Relaxed structures from a DFT study of these cases:
- bis(cyclopentadienyl)ruthenium adsorbed on a full inhibitor layer of 3-hexyne (bound by hexyne → C6H9* + ½ H2; 3.2 per nm²) on bare Ru(0001)
- the reaction RuCp2 → C10H9Ru* + H* (by C-H scission; RuCp2 = bis(cyclopentadienyl)ruthenium) at a full inhibitor layer of 3-hexyne (bound by hexyne → C6H9* + ½ H2; 3.2 per nm²) on bare Ru(0001)
- bis(cyclopentadienyl)ruthenium adsorbed on a full inhibitor layer of 3-hexyne (bound by hexyne → C6H9* + ½ H2; 3.2 per nm²), less one molecule per cell, on bare Ru(0001)
- the reaction RuCp2 → C10H9Ru* + H* (by C-H scission; RuCp2 = bis(cyclopentadienyl)ruthenium) at a full inhibitor layer of 3-hexyne (bound by hexyne → C6H9* + ½ H2; 3.2 per nm²), less one molecule per cell, on bare Ru(0001)

They can include metastable forms and reference structures, such as a clean host or a free molecule. Learned potentials proposed many of the starting structures, and made any amorphous part.

A slab (C24H36Ru100), relaxed in r2SCAN+rVV10 with the first 50 atoms held:
160
Lattice="13.485 0 0 -6.7425 11.6784 0 0 0 25" pbc="T T F"
Ru 0 1.557 6
Ru 2.697 1.557 6
Ru 5.394 1.557 6
Ru 8.091 1.557 6
Ru 10.788 1.557 6
Ru -1.349 3.893 6
Ru 1.348 3.893 6
Ru 4.045 3.893 6
Ru 6.742 3.893 6
Ru 9.439 3.893 6
Ru -2.697 6.229 6
Ru 0 6.229 6
Ru 2.697 6.229 6
Ru 5.394 6.229 6
Ru 8.091 6.229 6
Ru -4.046 8.564 6
Ru -1.349 8.564 6
Ru 1.348 8.564 6
Ru 4.045 8.564 6
Ru 6.742 8.564 6
Ru -5.394 10.9 6
Ru -2.697 10.9 6
Ru 0 10.9 6
Ru 2.697 10.9 6
Ru 5.394 10.9 6
Ru 1.348 0.779 8.126
Ru 4.045 0.779 8.126
Ru 6.742 0.779 8.126
Ru 9.439 0.779 8.126
Ru 12.136 0.779 8.126
Ru 0 3.114 8.126
Ru 2.697 3.114 8.126
Ru 5.394 3.114 8.126
Ru 8.091 3.114 8.126
Ru 10.788 3.114 8.126
Ru -1.349 5.45 8.126
Ru 1.348 5.45 8.126
Ru 4.045 5.45 8.126
Ru 6.742 5.45 8.126
Ru 9.439 5.45 8.126
Ru -2.697 7.786 8.126
Ru 0 7.786 8.126
Ru 2.697 7.786 8.126
Ru 5.394 7.786 8.126
Ru 8.091 7.786 8.126
Ru -4.046 10.121 8.126
Ru -1.349 10.121 8.126
Ru 1.348 10.121 8.126
Ru 4.045 10.121 8.126
Ru 6.742 10.121 8.126
Ru 10.788 1.555 10.231
Ru -1.354 3.892 10.239
Ru 1.344 3.896 10.237
Ru 4.045 3.88 10.222
Ru 6.751 3.901 10.237
Ru 9.437 3.905 10.232
Ru 2.709 6.208 10.241
Ru -4.046 8.56 10.217
Ru 1.353 8.563 10.232
Ru 4.034 8.559 10.241
Ru 6.734 8.569 10.243
Ru -2.704 10.893 10.236
Ru -0.002 10.915 10.246
Ru 5.391 10.895 10.24
Ru -0.013 1.549 10.252
Ru 2.689 1.559 10.256
Ru 5.391 1.559 10.261
Ru 8.099 1.564 10.252
Ru -2.693 6.238 10.258
Ru -0.003 6.242 10.254
Ru 5.382 6.222 10.252
Ru 8.099 6.241 10.264
Ru -1.334 8.575 10.251
Ru -5.383 10.891 10.255
Ru 2.698 10.915 10.254
Ru 1.353 0.747 12.297
Ru 6.805 0.773 12.3
Ru 8.062 3.148 12.287
Ru 10.741 3.194 12.338
Ru -1.317 5.466 12.294
Ru 1.322 5.452 12.274
Ru 6.755 5.451 12.289
Ru 2.681 7.716 12.346
Ru 5.425 7.764 12.293
Ru 6.721 10.138 12.286
Ru -1.338 10.181 12.284
Ru 12.14 0.729 12.392
Ru 4.057 0.832 12.362
Ru 9.433 0.822 12.369
Ru 0.011 3.139 12.385
Ru 2.617 3.068 12.362
Ru 5.499 3.067 12.361
Ru 4.053 5.452 12.378
Ru 9.442 5.504 12.377
Ru -2.598 7.759 12.372
Ru -0.012 7.79 12.364
Ru 8.015 7.764 12.359
Ru -4.039 10.146 12.369
Ru 4.076 10.091 12.398
Ru 1.306 10.178 12.359
C 12.148 2.235 13.827
C 4.078 3.762 13.751
C -4.012 8.479 13.766
C 2.647 9.254 13.795
C 10.826 1.734 13.875
C 4.059 2.339 13.892
C -4.066 7.063 13.903
C 1.373 8.636 13.857
C -0.355 2.981 14.546
C 4.081 4.984 14.508
C -4.003 9.722 14.495
C 3.754 9.74 14.548
H 4.856 7.88 14.745
H -1.588 4.723 14.816
H 1.96 5.094 14.83
H 7.364 9.888 14.83
H -3.037 9.985 14.929
H 0.465 2.407 14.978
H 5.042 5.25 14.951
H 3.594 10.69 15.043
H 9.305 0.797 15.089
H -0.037 7.605 15.122
H -0.693 10.03 15.077
H 6.195 1.111 15.177
C 10.139 1.5 15.212
H 9.461 5.341 15.192
C 0.718 8.395 15.208
H 3.73 0.711 15.257
C 4.127 1.73 15.281
C -0.787 4.188 15.341
C 2.889 5.356 15.348
C 9.379 6.429 15.283
C 4.621 8.784 15.327
C -5.182 10.129 15.341
H 9.667 2.449 15.494
H 0.035 4.888 15.501
H 2.872 6.428 15.546
H -5.178 11.205 15.535
H 5.56 9.252 15.623
H 8.384 6.625 15.701
C 5.552 1.717 15.824
H -2.037 6.837 15.759
C 0.078 9.662 15.763
H 3.476 2.312 15.946
H 5.971 2.725 15.85
H 1.481 8.028 15.904
H 0.818 10.459 15.872
H 11.721 0.209 15.964
C -3.022 6.96 16.215
H 4.114 8.452 16.244
C 11.087 1.027 16.314
H -1.176 3.906 16.329
H 2.894 4.832 16.315
H -5.185 9.609 16.31
H -3.162 8.023 16.419
H 11.749 1.832 16.633
H -0.38 9.469 16.736
H 5.579 1.297 16.833
H 10.525 0.683 17.185
H -3.031 6.421 17.165
